Relaxed structures from a DFT study of the reaction Si-O + HF → Si-F + H-O of one molecule with one Si-O bond in amorphous Al2SiO5

They can include metastable forms, forms that only their symmetry keeps from distorting, and reference structures, such as a clean host or a free molecule. Many lattices were held, and may come from another functional. Learned potentials proposed many of the starting structures, and made any amorphous part.

A cell of the film with the gas or its products, at a minimum along the reaction's path (28 Al, 1 F, 1 H, 70 O and 14 Si atoms), relaxed in r2SCAN+rVV10:
114
Lattice="11.0831 -0.0884 0.2983 -0.0924 10.9986 0.2826 0.3009 0.2823 11.0026" pbc="T T T"
O 3.177 7.463 0.769
Si 1.781 8.29 0.803
Si 4.324 6.322 0.98
O 0.071 1.201 1.081
O 0.54 7.397 1.24
H 0.049 0.204 1.281
Al 9.365 1.468 1.349
Al 6.907 7.774 1.345
O 4.757 10.926 1.315
O 8.574 10.904 1.346
Al 1.678 1.923 1.484
O 9.465 4.884 1.733
O 7.036 3.256 1.79
O 5.589 6.836 1.818
O 8.604 7.851 1.793
O 2.041 9.55 1.774
O 3.692 5.161 1.891
Al 10.002 6.749 1.9
O 6.72 9.324 2.2
O 1.746 3.518 2.309
Al 8.67 9.522 2.426
F 10.457 9.724 2.365
O 4.354 2.656 2.485
Si 5.576 10.402 2.639
Si 3.34 3.863 2.695
Al 8.395 3.923 2.744
O 2.11 0.864 2.933
Al 5.993 2.324 2.907
O 9.235 2.299 2.932
O 6.431 0.674 2.965
Al 2.744 10.166 3.212
O 4.395 9.809 3.529
O 9.868 6.572 3.661
O 7.723 4.997 3.922
Al 1.015 4.22 3.977
O 1.34 5.911 4.137
O 8.672 9.779 4.16
O 3.124 4.065 4.302
O 0.777 2.444 4.387
Al 0.126 7.085 4.405
Si 1.422 0.833 4.53
O 0.059 8.804 4.545
Al 10.066 2.259 4.563
O 6.512 2.811 4.57
O 10.213 4.075 4.583
O 10.84 0.286 4.734
O 2.134 10.236 4.933
Al 9.131 5.505 5
Si 10.007 9.793 5.029
O 5.285 6.01 5.115
Al 6.57 4.594 5.247
Al 3.895 4.914 5.611
Al 7.096 1.588 5.759
O 6.754 8.224 5.811
O 8.893 1.945 5.883
O 4.009 8.18 5.882
O 6.801 10.885 6.02
O 1.894 1.168 6.093
O 10.191 6.476 6.089
Si 5.37 7.374 6.117
Al 2.567 9.041 6.25
O 7.866 5.104 6.346
O 5.19 3.987 6.424
Si 7.469 9.525 6.477
O 9.213 9.687 6.545
O 2.679 5.235 6.716
O 1.211 8.075 6.959
O 6.638 2.12 7.372
Si 1.125 1.177 7.496
Al 9.236 2.216 7.614
O 5.466 6.798 7.626
Al 10.619 6.973 7.684
O 2.727 9.844 7.85
O 11.103 2.318 7.856
Si 5.66 3.323 7.87
O 0.234 10.755 8.011
O 0.464 5.655 8.058
O 7.497 9.352 8.111
O 9.306 3.851 8.232
Al 8.05 5.141 8.152
Si 2.111 5.494 8.161
Al 9.545 10.088 8.421
O 8.976 0.753 8.507
O 8.921 6.635 8.525
Al 1.124 9.146 8.459
O 4.276 2.992 8.649
O 2.093 1.427 8.743
O 6.583 4.327 8.714
O 10.504 8.402 8.794
Al 11.022 3.887 8.87
O 1.926 3.978 8.909
O 2.874 6.625 8.96
Al 4.594 6.969 9.122
Si 2.892 2.681 9.413
O 4.872 8.765 9.421
Al 3.518 9.918 9.403
O 4.332 0.401 9.604
Al 6.572 9.243 9.583
Al 9.089 7.867 9.923
O 9.145 9.735 10.148
O 1.983 9.203 10.181
Al 8.576 0.373 10.294
O 6.735 10.854 10.362
O 5.056 6.086 10.525
Si 5.535 0.791 10.585
O 6.046 2.299 10.616
O 10.77 4.105 10.575
O 8.188 4.869 10.591
O 7.352 8.009 10.564
O 8.779 2.192 10.842
O 2.841 2.499 11.003
Al 7.382 3.349 10.963
O 10.018 6.753 10.961
Si 9.688 5.16 11.085

A cell of the film with the gas or its products, at a minimum along the reaction's path (28 Al, 1 F, 1 H, 70 O and 14 Si atoms), relaxed in r2SCAN+rVV10:
114
Lattice="11.0831 -0.0884 0.2983 -0.0924 10.9986 0.2826 0.3009 0.2823 11.0026" pbc="T T T"
Si 1.372 8.414 0.723
F 10.97 9.144 0.697
O 2.945 7.818 0.956
O 0.236 1.207 1.128
Si 4.027 6.595 1.077
O 4.622 10.96 1.223
Al 6.781 7.693 1.312
Al 9.614 1.279 1.433
O 8.837 10.694 1.37
Al 1.7 2.003 1.482
O 0.536 7.219 1.456
H 0.946 10.461 1.635
O 9.493 4.823 1.78
O 1.667 9.795 1.819
O 7.155 3.188 1.904
Al 9.926 6.692 1.942
O 5.353 7.029 1.882
O 8.466 7.786 1.869
O 3.427 5.41 1.985
O 6.597 9.352 2.107
O 1.74 3.566 2.342
O 4.435 2.909 2.408
Al 8.357 9.452 2.439
Si 5.413 10.409 2.54
Si 3.325 4.014 2.697
O 6.244 0.654 2.93
Al 5.988 2.356 2.939
Al 8.547 3.819 2.893
O 2.198 0.969 3.028
O 9.273 2.118 2.996
Al 2.652 10.236 3.263
O 4.258 9.706 3.377
O 9.778 6.589 3.701
Al 0.951 4.209 3.932
O 7.688 4.969 3.917
O 8.85 9.853 4.019
O 1.263 5.865 4.211
O 3.148 4.081 4.313
O 10.08 4.033 4.447
Al 0.09 7.081 4.381
O 0.101 8.82 4.406
O 0.76 2.492 4.474
Si 1.469 0.913 4.6
Al 10.07 2.178 4.604
O 6.533 2.765 4.609
O 10.896 0.297 4.804
Al 9.074 5.521 5.006
Si 10.071 9.805 5.029
O 2.129 10.278 4.974
O 5.293 6.006 5.137
Al 6.563 4.575 5.247
Al 3.903 4.905 5.623
Al 7.12 1.595 5.823
O 4.021 8.204 5.822
O 6.759 8.231 5.782
O 8.919 1.917 5.949
O 6.849 10.89 5.981
O 10.156 6.509 6.086
Si 5.364 7.382 6.109
O 1.94 1.225 6.156
Al 2.582 9.044 6.236
O 7.862 5.101 6.348
O 5.191 3.953 6.407
Si 7.462 9.519 6.482
O 9.22 9.646 6.496
O 2.7 5.248 6.727
O 1.19 8.116 6.906
O 6.69 2.162 7.434
Si 1.143 1.197 7.55
O 5.434 6.862 7.634
Al 9.237 2.2 7.68
Al 10.625 6.982 7.677
O 2.76 9.869 7.798
O 11.107 2.324 7.897
Si 5.67 3.369 7.886
O 0.463 5.66 8.032
O 0.247 10.765 8.011
O 7.49 9.367 8.095
Al 8.048 5.14 8.15
Si 2.112 5.517 8.157
O 9.296 3.846 8.261
Al 1.153 9.162 8.434
Al 9.559 10.062 8.433
O 8.933 6.621 8.539
O 9.014 0.726 8.568
O 4.29 3.025 8.658
O 6.523 4.463 8.669
O 2.098 1.456 8.806
O 10.525 8.397 8.808
Al 11.028 3.903 8.879
O 1.943 4.014 8.924
O 2.832 6.708 8.905
Al 4.552 7.045 9.132
Si 2.914 2.727 9.442
O 4.921 8.819 9.416
Al 3.562 9.948 9.354
O 4.417 0.447 9.476
Al 6.634 9.25 9.612
Al 9.087 7.817 9.937
O 2.054 9.19 10.066
O 9.025 9.646 10.103
Al 8.651 0.306 10.363
O 6.777 10.844 10.445
Si 5.559 0.821 10.53
O 6.144 2.302 10.614
O 10.797 4.121 10.576
O 8.199 4.759 10.641
O 7.313 7.916 10.557
O 4.79 6.297 10.651
O 8.878 2.048 10.999
O 2.941 2.571 11.03
O 9.963 6.725 11.029
Al 7.517 3.22 11.14
Si 9.687 5.108 11.137

A cell of the film after the reaction (28 Al, 1 F, 1 H, 70 O and 14 Si atoms), relaxed in r2SCAN+rVV10:
114
Lattice="11.0831 -0.0884 0.2983 -0.0924 10.9986 0.2826 0.3009 0.2823 11.0026" pbc="T T T"
Si 1.633 8.351 0.579
O 2.996 7.567 0.831
O 4.657 0.011 0.861
O 0.147 1.434 0.915
Si 4.151 6.377 0.958
O 0.291 7.733 1.087
Al 6.767 7.735 1.299
Al 9.56 1.315 1.399
Al 1.693 1.888 1.406
O 8.846 10.68 1.371
F 1.866 9.723 1.54
O 9.487 4.881 1.727
O 3.48 5.239 1.844
O 5.399 6.9 1.809
O 7.121 3.246 1.887
Al 9.862 6.811 1.851
O 8.408 7.876 1.937
O 6.47 9.368 2.075
O 4.413 2.733 2.295
O 1.796 3.452 2.328
Al 8.208 9.553 2.5
Si 5.287 10.46 2.498
Si 3.376 3.885 2.666
O 6.223 0.644 2.888
O 1.984 0.742 2.917
Al 5.988 2.351 2.907
Al 8.545 3.869 2.864
O 9.186 2.11 2.961
O 4.127 9.768 3.31
Al 2.418 9.892 3.359
H 2.643 7.463 3.466
O 10.025 6.621 3.572
Al 0.777 4.148 3.728
O 1.97 8.124 3.693
O 7.724 5.117 3.826
O 1.29 5.696 4.141
O 8.622 10 4.094
O 3.456 4.048 4.254
O 9.996 4.026 4.306
Al 0.359 7.192 4.279
O 0.691 2.484 4.351
Si 1.381 0.894 4.535
O 6.564 2.846 4.547
Al 9.998 2.145 4.559
O 10.765 0.356 4.82
O 10.919 8.807 4.78
Al 9.177 5.633 4.883
O 5.326 6.084 5.116
Si 9.873 9.904 5.072
O 2.012 10.328 5.057
Al 6.616 4.682 5.165
Al 3.969 4.93 5.602
Al 7.087 1.691 5.799
O 4.043 8.279 5.779
O 6.743 8.333 5.758
O 8.875 1.96 5.923
O 10.286 6.525 5.968
O 1.867 1.335 6.074
Si 5.373 7.457 6.078
O 6.69 11.001 6.054
O 7.927 5.202 6.245
Al 2.559 9.035 6.159
O 5.28 4.007 6.377
Si 7.334 9.633 6.535
O 9.078 9.79 6.572
O 2.798 5.336 6.724
O 1.204 8.1 6.857
Si 1.112 1.285 7.481
O 6.829 2.303 7.456
O 5.421 6.959 7.609
Al 10.651 7.017 7.574
Al 9.07 2.266 7.674
O 2.742 9.854 7.752
O 11.043 2.365 7.891
Si 5.718 3.471 7.876
Al 8.053 5.231 8.036
O 0.469 5.683 7.954
O 0.259 10.819 7.959
Si 2.112 5.548 8.122
O 7.299 9.402 8.124
O 9.256 3.916 8.22
Al 1.132 9.199 8.331
O 8.933 6.697 8.443
Al 9.598 10.158 8.412
O 8.984 0.768 8.563
O 4.321 3.086 8.605
O 6.532 4.611 8.619
O 2.136 1.493 8.698
O 10.531 8.437 8.727
Al 10.986 3.947 8.816
O 1.955 4.046 8.882
O 2.779 6.749 8.932
Al 4.515 7.061 9.08
Al 3.537 10.05 9.271
O 4.477 0.495 9.359
Si 2.933 2.757 9.381
O 4.797 8.827 9.498
Al 6.504 9.287 9.637
Al 9.045 7.877 9.836
O 1.969 9.338 10.069
O 9.111 9.693 10.079
Al 8.636 0.32 10.351
Si 5.554 0.879 10.482
O 6.126 2.363 10.54
O 10.77 4.234 10.498
O 4.887 6.181 10.505
O 7.3 8.004 10.545
O 6.768 10.868 10.457
O 8.15 4.791 10.629
O 8.803 2.052 10.989
O 2.964 2.527 10.959
O 9.848 6.794 10.99
Al 7.484 3.26 11.131
Si 9.634 5.161 11.092

A cell of the film with the gas or its products, at a minimum along the reaction's path (28 Al, 1 F, 1 H, 70 O and 14 Si atoms), relaxed in r2SCAN+rVV10:
114
Lattice="11.0831 -0.0884 0.2983 -0.0924 10.9986 0.2826 0.3009 0.2823 11.0026" pbc="T T T"
O 2.763 7.213 0.806
Si 1.598 8.338 0.759
O 0.121 1.632 0.962
Si 4.152 6.397 0.99
O 0.195 7.704 1.153
Al 6.733 7.982 1.19
O 5.468 0.682 1.364
Al 9.538 1.471 1.371
Al 1.666 2.088 1.423
O 8.88 10.819 1.403
O 9.288 4.892 1.615
O 6.939 3.21 1.681
O 5.273 7.321 1.662
Al 9.784 6.786 1.782
O 8.395 7.911 1.789
O 1.963 9.543 1.761
O 3.969 5.228 2.09
O 1.777 3.685 2.278
O 6.667 9.501 2.301
Al 8.454 9.531 2.449
O 4.258 2.662 2.57
Si 3.345 3.943 2.743
Al 8.258 3.915 2.675
Al 5.91 2.291 2.795
O 2.062 0.96 2.918
O 9.128 2.316 2.941
Si 5.613 10.591 2.866
Al 2.584 10.24 3.185
O 4.269 9.953 3.332
O 9.828 6.646 3.542
O 6.377 0.717 3.582
O 7.689 5.13 3.782
Al 1.012 4.31 3.927
O 1.342 6.005 4.028
O 8.898 9.882 4.043
Al 0.122 7.168 4.239
O 3.041 4.125 4.337
O 0.19 8.895 4.293
O 0.748 2.542 4.373
O 6.568 2.959 4.395
Si 1.452 0.961 4.539
Al 10.034 2.386 4.514
O 10.206 4.183 4.531
O 10.907 0.339 4.832
Al 9.108 5.611 4.881
Si 10.152 9.839 5.014
O 2.179 10.352 4.957
Al 6.57 4.676 5.117
O 5.278 6.111 5.112
Al 7.059 1.438 5.292
Al 3.885 5.015 5.552
O 8.818 1.984 5.79
O 6.855 8.171 5.875
O 4.117 8.351 5.894
O 10.18 6.637 5.951
O 1.963 1.296 6.097
O 7.055 10.796 6.104
O 5.164 3.996 6.245
O 7.872 5.184 6.208
Si 5.397 7.429 6.163
Al 2.639 9.166 6.275
Si 7.641 9.42 6.549
O 9.364 9.575 6.49
O 2.74 5.368 6.707
O 1.252 8.189 6.903
O 6.178 1.843 6.994
H 6.011 0.956 7.45
Si 1.196 1.205 7.503
Al 9.32 2.178 7.501
Al 10.603 7.034 7.581
Si 5.533 3.267 7.659
O 5.43 6.849 7.676
O 11.14 2.319 7.832
O 0.448 5.7 7.908
O 2.764 9.936 7.902
Al 8.063 5.112 8.004
O 0.276 10.796 7.989
O 9.326 3.836 8.066
Si 2.083 5.572 8.115
O 7.741 9.25 8.182
F 5.531 10.613 8.332
O 6.648 4.129 8.373
O 8.91 6.619 8.415
Al 9.607 10.113 8.438
O 8.949 0.772 8.464
O 4.202 2.999 8.51
Al 1.15 9.175 8.454
O 10.508 8.413 8.739
O 2.133 1.457 8.785
Al 11.007 3.94 8.765
O 1.891 4.042 8.841
O 2.799 6.691 8.964
Al 4.528 6.989 9.178
Si 2.866 2.783 9.403
Al 6.419 9.427 9.422
Al 3.554 9.989 9.482
O 4.771 8.704 9.612
Al 8.968 7.937 9.771
O 4.272 0.259 10.227
O 1.943 9.252 10.164
O 9.268 9.775 10.17
Al 8.673 0.346 10.348
O 6.086 2.344 10.262
O 10.692 4.248 10.43
O 8.084 4.809 10.399
O 7.268 8.162 10.446
O 4.92 6.056 10.58
O 6.795 10.84 10.567
Si 5.649 0.883 10.726
O 8.776 2.108 10.92
Al 7.405 3.273 10.887
O 9.783 6.813 10.905
O 2.952 2.7 10.986
Si 9.546 5.201 10.963

A cell of the film after the reaction (28 Al, 1 F, 1 H, 70 O and 14 Si atoms), relaxed in r2SCAN+rVV10:
114
Lattice="11.0831 -0.0884 0.2983 -0.0924 10.9986 0.2826 0.3009 0.2823 11.0026" pbc="T T T"
O 2.749 7.134 0.75
Si 1.628 8.303 0.762
Si 4.151 6.33 0.921
O 0.082 1.538 1.046
O 4.83 0.116 1.056
O 0.208 7.732 1.195
Al 6.735 7.811 1.237
O 8.92 10.716 1.309
Al 9.492 1.391 1.379
Al 1.635 2.001 1.463
O 9.347 4.898 1.678
O 5.24 7.213 1.697
O 2.099 9.483 1.744
O 6.948 3.279 1.795
Al 9.825 6.761 1.836
O 8.401 7.835 1.818
O 3.991 5.054 1.884
O 6.625 9.422 2.078
O 1.823 3.617 2.269
Al 8.385 9.503 2.403
O 4.347 2.571 2.624
Si 5.524 10.504 2.622
Si 3.405 3.848 2.697
Al 8.356 3.89 2.715
O 2.139 0.893 2.892
Al 6.005 2.32 2.95
O 9.147 2.271 2.934
O 6.516 0.68 2.957
Al 2.725 10.199 3.169
O 4.384 9.884 3.52
O 9.813 6.603 3.59
Al 1.085 4.295 3.903
O 7.697 4.996 3.876
O 1.354 6.005 4.024
O 8.834 9.864 4.003
O 0.866 2.503 4.323
O 3.117 4.154 4.277
Al 0.103 7.129 4.288
Al 10.185 2.318 4.422
O 0.092 8.851 4.376
Si 1.486 0.883 4.492
O 10.269 4.133 4.462
O 6.58 2.809 4.585
O 10.929 0.309 4.687
Al 9.129 5.518 4.923
O 2.163 10.269 4.903
Si 10.079 9.848 4.99
O 5.297 6.036 5.093
Al 6.567 4.599 5.231
Al 7.377 1.571 5.573
Al 3.872 4.985 5.587
O 9.131 1.91 5.745
O 6.777 8.25 5.75
O 4.025 8.203 5.832
O 6.887 10.907 5.906
O 10.175 6.544 5.987
O 1.929 1.207 6.064
Si 5.388 7.405 6.077
Al 2.586 9.077 6.199
O 7.881 5.131 6.275
O 5.145 3.991 6.366
Si 7.479 9.543 6.45
O 9.235 9.691 6.491
O 2.637 5.226 6.7
O 1.185 8.145 6.86
O 7.382 2.102 7.287
Si 1.182 1.265 7.48
Al 9.229 2.215 7.543
O 5.465 6.841 7.593
Al 10.578 7.028 7.587
F 5.114 1.86 7.683
O 11.121 2.359 7.826
O 2.759 9.832 7.821
H 6.934 1.498 7.892
Si 5.339 3.455 7.913
O 0.398 5.74 7.979
O 0.328 10.805 8.031
O 9.306 3.876 8.147
Al 8.024 5.114 8.072
Si 2.036 5.564 8.12
O 7.39 9.42 8.057
O 8.866 6.655 8.435
Al 1.15 9.146 8.402
Al 9.661 10.132 8.432
O 6.559 4.255 8.534
O 9.123 0.766 8.574
O 2.208 1.615 8.665
O 10.503 8.427 8.738
Al 10.966 3.945 8.817
O 4.064 3.678 8.863
O 2.816 6.729 8.857
O 1.731 4.113 8.955
Al 4.545 7.006 9.064
O 4.832 8.78 9.441
Al 3.484 9.928 9.398
Si 2.781 2.913 9.476
Al 6.529 9.284 9.553
O 4.29 0.373 9.654
Al 9.015 7.855 9.823
O 1.945 9.218 10.146
O 9.066 9.674 10.075
Al 8.637 0.328 10.318
O 6.731 10.889 10.375
O 5.996 2.351 10.452
O 10.633 4.137 10.505
O 8.064 4.814 10.527
O 4.971 6.144 10.482
O 7.278 7.995 10.489
Si 5.502 0.84 10.561
O 9.863 6.759 10.927
O 8.669 2.064 10.995
O 2.876 2.602 11.024
Al 7.346 3.284 11.011
Si 9.554 5.155 11.032

A cell of the film with the gas or its products, at a minimum along the reaction's path (28 Al, 1 F, 1 H, 70 O and 14 Si atoms), relaxed in r2SCAN+rVV10:
114
Lattice="11.0831 -0.0884 0.2983 -0.0924 10.9986 0.2826 0.3009 0.2823 11.0026" pbc="T T T"
Si 1.541 8.53 0.765
O 2.471 7.11 0.887
O 4.837 0.007 0.971
O 0.156 1.486 1.022
Si 4.008 6.394 0.964
H 1.465 6.224 1.159
Al 6.725 7.746 1.248
O 0.048 8.163 1.167
F 0.594 5.693 1.34
O 8.974 10.634 1.325
Al 9.565 1.294 1.432
Al 1.706 1.989 1.41
O 5.099 7.375 1.587
O 9.359 4.839 1.7
O 2.204 9.603 1.734
O 7.082 3.277 1.846
Al 9.985 6.716 1.825
O 8.406 7.689 1.812
O 3.88 5.184 2.006
O 6.679 9.355 2.096
O 1.869 3.555 2.299
Al 8.46 9.37 2.38
O 4.44 2.635 2.506
Si 5.573 10.476 2.561
Si 3.443 3.849 2.741
O 6.553 0.679 2.839
Al 8.489 3.848 2.833
O 2.161 0.945 2.934
Al 6.077 2.32 2.929
O 9.182 2.139 2.989
Al 2.795 10.275 3.2
O 4.443 9.938 3.531
O 9.899 6.6 3.601
Al 0.961 4.224 3.812
O 7.699 5.033 3.872
O 8.878 9.767 3.987
O 1.341 5.881 4.109
O 3.215 4.044 4.327
O 0.768 2.499 4.374
O 10.116 4.063 4.375
Al 0.153 7.086 4.361
O 0.144 8.818 4.438
Si 1.464 0.9 4.508
Al 10.073 2.208 4.545
O 6.608 2.797 4.576
O 10.89 0.296 4.749
Al 9.116 5.548 4.921
O 2.165 10.293 4.907
Si 10.091 9.792 5.004
O 5.316 6.034 5.11
Al 6.601 4.607 5.219
Al 3.941 4.92 5.607
O 6.766 8.26 5.747
Al 7.171 1.618 5.788
O 4.018 8.223 5.761
O 8.961 1.929 5.92
O 6.877 10.917 5.942
O 10.195 6.498 6.025
O 1.92 1.221 6.079
Si 5.367 7.421 6.063
Al 2.584 9.07 6.179
O 7.911 5.122 6.296
O 5.234 3.96 6.356
Si 7.469 9.542 6.457
O 9.228 9.656 6.486
O 2.764 5.307 6.724
O 1.209 8.117 6.86
O 6.736 2.178 7.402
Si 1.163 1.202 7.49
O 5.418 6.931 7.6
Al 10.628 6.981 7.626
Al 9.253 2.197 7.652
Si 5.699 3.377 7.839
O 2.772 9.833 7.799
O 11.126 2.323 7.867
O 0.469 5.656 7.973
O 0.283 10.76 7.984
Al 8.071 5.142 8.106
Si 2.112 5.543 8.13
O 7.444 9.387 8.07
O 9.314 3.847 8.208
Al 1.169 9.138 8.395
Al 9.604 10.072 8.408
O 8.939 6.642 8.468
O 9.048 0.725 8.556
O 4.306 3.028 8.583
O 6.523 4.504 8.596
O 2.147 1.461 8.727
Al 11.04 3.901 8.837
O 10.556 8.385 8.772
O 1.966 4.035 8.893
O 2.771 6.777 8.888
Al 4.513 7.055 9.073
Si 2.943 2.735 9.389
Al 3.541 10.012 9.353
O 4.446 0.458 9.49
O 4.848 8.812 9.482
Al 6.58 9.251 9.575
Al 9.084 7.809 9.887
O 2.002 9.326 10.145
O 9.097 9.635 10.081
Al 8.681 0.283 10.351
O 6.802 10.835 10.417
Si 5.601 0.836 10.528
O 6.129 2.336 10.531
O 10.773 4.11 10.52
O 8.184 4.751 10.523
O 4.757 6.161 10.524
O 7.308 7.928 10.494
O 9.991 6.702 10.939
O 8.791 2.01 11.024
O 2.985 2.562 10.972
Al 7.488 3.242 11.095
Si 9.661 5.095 11.072

A cell of the film after the reaction (28 Al, 1 F, 1 H, 70 O and 14 Si atoms), relaxed in r2SCAN+rVV10:
114
Lattice="11.0831 -0.0884 0.2983 -0.0924 10.9986 0.2826 0.3009 0.2823 11.0026" pbc="T T T"
H 3.41 8.268 0.481
Si 1.16 8.751 0.616
O 0.095 1.476 1.04
Si 4.802 6.005 1.14
O 4.576 10.819 1.153
O 0.452 7.468 1.272
Al 6.998 7.566 1.277
O 8.811 10.726 1.313
Al 9.506 1.359 1.4
Al 1.651 1.935 1.458
F 4.258 7.535 1.471
O 9.403 4.843 1.722
O 6.993 3.156 1.83
O 6.269 6.109 1.762
O 8.621 7.927 1.801
O 1.565 9.723 1.839
Al 9.939 6.713 1.883
O 3.849 5.099 2.018
O 6.5 9.134 2.091
O 1.793 3.532 2.321
Al 8.263 9.533 2.405
O 4.349 2.554 2.546
Si 5.334 10.273 2.486
Al 8.37 3.835 2.748
O 6.318 0.479 2.785
Si 3.368 3.78 2.764
Al 5.989 2.173 2.917
O 2.112 0.904 3.012
O 9.143 2.188 2.985
Al 2.493 10.146 3.233
O 4.151 9.679 3.36
O 9.791 6.538 3.633
Al 0.99 4.206 3.94
O 7.69 4.91 3.92
O 8.793 9.906 3.966
O 1.302 5.9 4.095
O 3.106 4.024 4.349
Al 0.077 7.068 4.334
O 0.757 2.468 4.444
O 10.176 4.049 4.52
Si 1.435 0.881 4.583
Al 10.047 2.226 4.557
O 6.492 2.699 4.56
O 11.112 8.715 4.68
O 10.856 0.299 4.769
Al 9.091 5.457 4.971
Si 10.024 9.822 4.963
O 2.082 10.226 5.015
O 5.238 6.002 5.101
Al 6.535 4.534 5.222
Al 3.869 4.897 5.629
O 6.711 8.209 5.743
Al 7.091 1.563 5.794
O 8.883 1.919 5.909
O 6.772 10.872 5.878
O 10.158 6.464 6.033
O 3.994 8.211 5.974
O 1.95 1.205 6.135
Si 5.339 7.348 6.12
O 7.835 5.058 6.317
O 5.167 3.94 6.379
Al 2.517 9.03 6.35
Si 7.41 9.521 6.391
O 9.141 9.671 6.399
O 2.67 5.277 6.728
O 1.111 8.106 6.964
O 6.559 2.052 7.382
Si 1.102 1.197 7.498
Al 9.277 2.208 7.617
O 5.5 6.741 7.606
Al 10.589 6.963 7.62
O 11.108 2.36 7.83
Si 5.606 3.288 7.846
O 0.118 10.81 7.844
O 7.478 9.418 8.016
O 2.616 9.726 8.049
Al 8.003 5.081 8.116
O 0.466 5.696 8.055
O 9.286 3.836 8.223
Si 2.117 5.521 8.184
Al 9.399 10.083 8.32
O 8.963 0.767 8.527
O 8.895 6.545 8.499
Al 0.889 9.246 8.469
O 4.214 2.991 8.609
O 10.287 8.442 8.605
O 6.514 4.325 8.653
O 2.02 1.433 8.787
Al 11.015 3.921 8.851
O 1.906 4.004 8.922
O 2.933 6.63 8.968
Al 4.666 6.957 9.12
O 5.054 8.74 9.345
O 4.404 0.396 9.409
Si 2.854 2.685 9.426
Al 3.661 9.825 9.435
Al 6.739 9.283 9.603
Al 9.048 7.796 9.833
O 8.904 9.659 10.039
O 0.803 9.509 10.222
Al 8.619 0.349 10.312
O 6.756 10.878 10.427
Si 5.499 0.792 10.504
O 10.732 4.138 10.534
O 7.318 7.88 10.519
O 6.002 2.295 10.623
O 8.125 4.761 10.589
O 5.007 6.097 10.581
O 3.008 8.87 10.872
O 8.76 2.077 10.956
O 2.93 2.504 11.011
Al 7.395 3.234 11.046
O 9.915 6.732 10.967
Si 9.613 5.117 11.074

A cell of the film with the gas or its products, at a minimum along the reaction's path (28 Al, 1 F, 1 H, 70 O and 14 Si atoms), relaxed in r2SCAN+rVV10:
114
Lattice="11.0831 -0.0884 0.2983 -0.0924 10.9986 0.2826 0.3009 0.2823 11.0026" pbc="T T T"
F 1.242 5.255 0.259
O 0.116 1.512 0.935
Si 4.108 6.274 0.934
Si 1.662 8.379 0.873
O 2.873 7.321 0.979
Al 6.778 7.723 1.225
O 0.238 7.776 1.243
O 4.656 10.974 1.188
O 8.908 10.633 1.295
Al 9.533 1.286 1.402
Al 1.663 1.955 1.405
O 5.39 6.912 1.648
O 9.462 4.855 1.718
O 3.844 4.993 1.85
O 8.427 7.821 1.828
O 1.991 9.622 1.831
O 7.104 3.269 1.87
Al 9.876 6.773 1.86
O 6.557 9.323 2.074
O 1.805 3.501 2.325
Al 8.319 9.479 2.433
Si 5.472 10.483 2.513
O 4.399 2.557 2.617
O 6.52 0.66 2.741
Si 3.394 3.789 2.743
Al 6.073 2.308 2.937
Al 8.532 3.852 2.86
O 2.079 0.95 2.957
O 9.176 2.107 2.97
Al 2.685 10.27 3.245
O 4.353 9.983 3.508
O 9.813 6.622 3.615
Al 0.921 4.212 3.802
O 7.661 5.044 3.837
O 1.254 5.878 4.045
O 8.821 9.844 4.021
O 3.149 4.103 4.316
O 10.029 4.052 4.316
Al 0.101 7.103 4.338
O 0.703 2.523 4.415
Si 1.43 0.937 4.542
Al 10.027 2.184 4.545
O 0.06 8.834 4.465
O 6.602 2.796 4.577
O 10.845 0.323 4.798
Al 9.064 5.558 4.905
O 2.087 10.319 4.959
O 5.274 6.059 5.104
Si 10.028 9.822 5.052
Al 6.559 4.627 5.179
Al 3.914 4.942 5.6
O 3.938 8.261 5.676
O 6.698 8.291 5.708
Al 7.14 1.643 5.82
O 8.927 1.968 5.931
O 6.87 10.951 5.897
O 2.015 1.341 6.05
O 10.166 6.466 6.007
Si 5.286 7.473 6.023
Al 2.502 9.071 6.189
O 5.207 3.971 6.332
O 7.871 5.14 6.264
Si 7.386 9.565 6.469
O 9.173 9.642 6.545
O 2.827 5.36 6.802
O 1.208 7.977 6.788
Si 1.189 1.267 7.431
O 6.685 2.195 7.424
Al 9.279 2.225 7.641
O 5.269 7.013 7.575
Al 10.621 7.007 7.575
O 11.148 2.41 7.825
Si 5.676 3.424 7.831
O 0.309 10.87 7.768
O 0.436 5.658 7.948
O 2.755 9.651 7.878
O 7.197 9.394 8.036
Al 8.053 5.188 8.052
Si 2.068 5.571 8.147
O 9.28 3.878 8.221
O 8.932 6.694 8.426
Al 9.81 10.142 8.386
O 9.084 0.754 8.535
O 4.294 3.097 8.602
O 6.516 4.559 8.562
Al 1.462 8.544 8.565
O 2.138 1.514 8.704
Al 11.002 3.931 8.81
O 10.719 8.323 8.845
O 1.956 4.091 8.933
O 2.58 6.956 8.865
Al 4.432 7.148 9.077
O 4.435 0.501 9.431
Si 2.939 2.764 9.401
Al 3.48 10.046 9.427
O 4.795 8.844 9.591
Al 6.518 9.279 9.586
Al 9.094 7.857 9.834
O 9.129 9.661 9.963
Al 8.668 0.296 10.29
O 2.035 9.238 10.251
O 4.69 6.119 10.411
O 6.792 10.867 10.409
Si 5.573 0.855 10.5
O 10.758 4.193 10.509
O 7.333 7.991 10.475
O 6.093 2.356 10.565
O 8.143 4.755 10.573
H 0.923 4.895 10.885
O 8.785 2.027 10.987
O 2.96 2.554 10.98
O 9.884 6.744 10.966
Al 7.468 3.232 11.123
Si 9.599 5.143 11.091
